Relaxed structures from a DFT study of interstitial Pt in Si (Fd-3m)

They can include metastable forms, forms that only their symmetry keeps from distorting, and reference structures, such as a clean host or a free molecule. Many lattices were held, and may come from another functional. Learned potentials proposed many of the starting structures, and made any amorphous part.

A supercell with the defect (1 Pt and 216 Si atoms, charge +1, net moment 1 μB), relaxed in HSE06:
217
Lattice="16.3327 0 0 0 0 16.3327 0 -16.3327 0" pbc="T T T"
Si 6.143 -15.645 0.55
Si 3.358 -12.904 0.598
Si 8.876 -2.09 0.597
Si 0.647 -15.655 0.66
Si 11.574 -15.655 0.678
Si 8.869 -12.908 0.704
Si 14.29 -12.929 0.681
Si 0.675 -10.207 0.676
Si 6.123 -10.203 0.679
Si 11.575 -10.202 0.682
Si 3.399 -7.492 0.675
Si 8.848 -7.487 0.682
Si 14.294 -7.484 0.678
Si 0.683 -4.761 0.68
Si 6.122 -4.798 0.659
Si 11.57 -4.771 0.676
Si 3.421 -2.024 0.697
Si 14.285 -2.045 0.676
Si 10.231 -14.284 2.046
Si 15.648 -14.291 2.045
Si 2.04 -11.568 2.04
Si 12.934 -11.565 2.042
Si 7.493 -11.545 2.046
Si 4.763 -8.844 2.04
Si 10.212 -8.844 2.042
Si 15.65 -8.847 2.043
Si 2.034 -6.136 2.035
Si 7.485 -6.128 2.045
Si 12.931 -6.128 2.043
Si 4.765 -3.453 2.028
Si 10.209 -3.406 2.04
Si 15.641 -3.41 2.036
Si 7.641 -0.759 2.048
Si 1.992 -0.679 2.029
Si 12.933 -0.681 2.04
Si 4.683 -14.139 2.056
Pt 5.436 -0.01 2.726
Si 8.895 -15.652 3.414
Si 14.288 -15.651 3.405
Si 3.245 -15.567 3.39
Si 0.679 -12.926 3.404
Si 6.125 -12.882 3.415
Si 11.58 -12.922 3.409
Si 3.403 -10.205 3.399
Si 8.854 -10.197 3.409
Si 14.291 -10.205 3.401
Si 0.677 -7.489 3.402
Si 6.126 -7.489 3.405
Si 11.571 -7.486 3.402
Si 3.396 -4.787 3.398
Si 8.849 -4.765 3.404
Si 14.288 -4.768 3.402
Si 6.215 -2.198 3.382
Si 0.657 -2.048 3.398
Si 11.573 -2.042 3.399
Si 7.469 -14.309 4.747
Si 2.02 -3.424 4.74
Si 12.935 -14.287 4.768
Si 2.012 -14.242 4.848
Si 10.205 -11.572 4.764
Si 15.65 -11.562 4.769
Si 4.767 -11.537 4.783
Si 2.041 -8.846 4.762
Si 7.49 -8.841 4.769
Si 12.927 -8.849 4.767
Si 4.766 -6.13 4.766
Si 10.213 -6.125 4.769
Si 15.646 -6.131 4.761
Si 7.53 -3.429 4.847
Si 12.931 -3.404 4.762
Si 10.239 -0.678 4.782
Si 15.646 -0.678 4.766
Si 4.744 -0.686 4.902
Si 0.662 -15.657 6.149
Si 11.585 -15.646 6.14
Si 8.836 -12.941 6.112
Si 14.294 -12.928 6.128
Si 0.683 -10.205 6.126
Si 6.131 -10.192 6.141
Si 11.566 -10.211 6.125
Si 3.403 -7.489 6.126
Si 8.85 -7.483 6.128
Si 14.288 -7.488 6.124
Si 0.672 -4.773 6.123
Si 6.12 -4.783 6.149
Si 11.572 -4.761 6.126
Si 3.359 -2.088 6.129
Si 14.289 -2.041 6.125
Si 6.137 -15.638 6.178
Si 3.424 -12.902 6.156
Si 8.874 -2.02 6.155
Si 4.767 -14.275 7.521
Si 10.205 -14.288 7.483
Si 15.642 -14.287 7.502
Si 2.04 -11.554 7.503
Si 7.489 -11.572 7.484
Si 12.93 -11.567 7.486
Si 4.763 -8.839 7.496
Si 10.21 -8.847 7.487
Si 15.651 -8.846 7.487
Si 2.039 -6.128 7.482
Si 7.49 -6.135 7.502
Si 12.93 -6.126 7.487
Si 4.761 -3.412 7.497
Si 10.222 -3.404 7.503
Si 15.649 -3.405 7.482
Si 2.034 -0.683 7.495
Si 7.5 -0.678 7.52
Si 12.937 -0.681 7.495
Si 11.566 -12.927 8.843
Si 8.85 -10.211 8.843
Si 14.291 -10.207 8.846
Si 0.679 -7.486 8.846
Si 11.57 -7.487 8.846
Si 3.395 -4.771 8.85
Si 14.291 -4.765 8.846
Si 0.674 -2.048 8.848
Si 3.401 -15.656 8.853
Si 14.287 -15.652 8.857
Si 8.859 -15.643 8.863
Si 0.681 -12.928 8.852
Si 6.134 -12.917 8.863
Si 3.404 -10.198 8.858
Si 6.125 -7.49 8.857
Si 8.849 -4.764 8.852
Si 6.121 -2.044 8.853
Si 11.579 -2.04 8.857
Si 2.04 -14.292 10.211
Si 7.492 -14.284 10.217
Si 12.923 -14.288 10.207
Si 4.764 -11.562 10.215
Si 10.211 -11.566 10.207
Si 15.65 -11.567 10.21
Si 7.489 -8.854 10.207
Si 2.039 -8.84 10.214
Si 12.93 -8.846 10.209
Si 4.762 -6.127 10.207
Si 10.21 -6.127 10.209
Si 15.65 -6.126 10.208
Si 2.035 -3.409 10.206
Si 7.485 -3.405 10.211
Si 12.937 -3.405 10.213
Si 4.762 -0.682 10.212
Si 10.215 -0.68 10.214
Si 15.651 -0.682 10.207
Si 0.673 -15.653 11.563
Si 6.126 -15.651 11.566
Si 11.57 -15.65 11.57
Si 3.403 -12.928 11.566
Si 8.854 -12.923 11.572
Si 14.284 -12.928 11.564
Si 0.678 -10.206 11.568
Si 6.127 -10.206 11.57
Si 11.57 -10.207 11.569
Si 3.399 -7.478 11.57
Si 8.85 -7.493 11.563
Si 14.291 -7.486 11.568
Si 0.677 -4.767 11.57
Si 6.124 -4.771 11.563
Si 11.571 -4.766 11.567
Si 3.396 -2.048 11.56
Si 8.849 -2.041 11.566
Si 14.298 -2.045 11.569
Si 4.767 -14.289 12.925
Si 10.214 -14.284 12.93
Si 15.642 -14.293 12.919
Si 2.039 -11.569 12.925
Si 7.493 -11.563 12.928
Si 12.93 -11.567 12.931
Si 4.763 -8.843 12.92
Si 10.21 -8.847 12.931
Si 15.651 -8.846 12.931
Si 2.038 -6.122 12.934
Si 7.484 -6.135 12.919
Si 12.93 -6.126 12.931
Si 4.755 -3.415 12.915
Si 10.208 -3.405 12.925
Si 15.655 -3.406 12.934
Si 2.03 -0.689 12.915
Si 7.488 -0.677 12.925
Si 12.934 -0.681 12.919
Si 3.388 -15.655 14.258
Si 14.283 -15.652 14.281
Si 8.853 -15.65 14.283
Si 0.666 -12.929 14.274
Si 6.127 -12.923 14.282
Si 11.572 -12.928 14.294
Si 3.398 -10.198 14.275
Si 8.85 -10.205 14.294
Si 14.29 -10.207 14.29
Si 0.678 -7.486 14.291
Si 6.125 -7.493 14.281
Si 11.57 -7.487 14.29
Si 3.399 -4.761 14.294
Si 8.849 -4.778 14.274
Si 14.291 -4.766 14.291
Si 6.122 -2.056 14.257
Si 0.683 -2.045 14.293
Si 11.58 -2.045 14.274
Si 2.015 -14.313 15.622
Si 7.529 -14.246 15.649
Si 4.768 -11.55 15.628
Si 2.038 -8.85 15.649
Si 4.757 -6.142 15.635
Si 7.464 -3.431 15.621
Si 12.927 -3.406 15.649
Si 4.753 -0.693 15.601
Si 10.226 -0.677 15.628
Si 15.635 -0.687 15.636
Si 12.932 -14.292 15.652
Si 10.217 -11.56 15.654
Si 15.649 -11.571 15.651
Si 7.485 -8.844 15.652
Si 12.933 -8.844 15.652
Si 10.206 -6.128 15.651
Si 15.655 -6.122 15.653
Si 2.052 -3.392 15.665
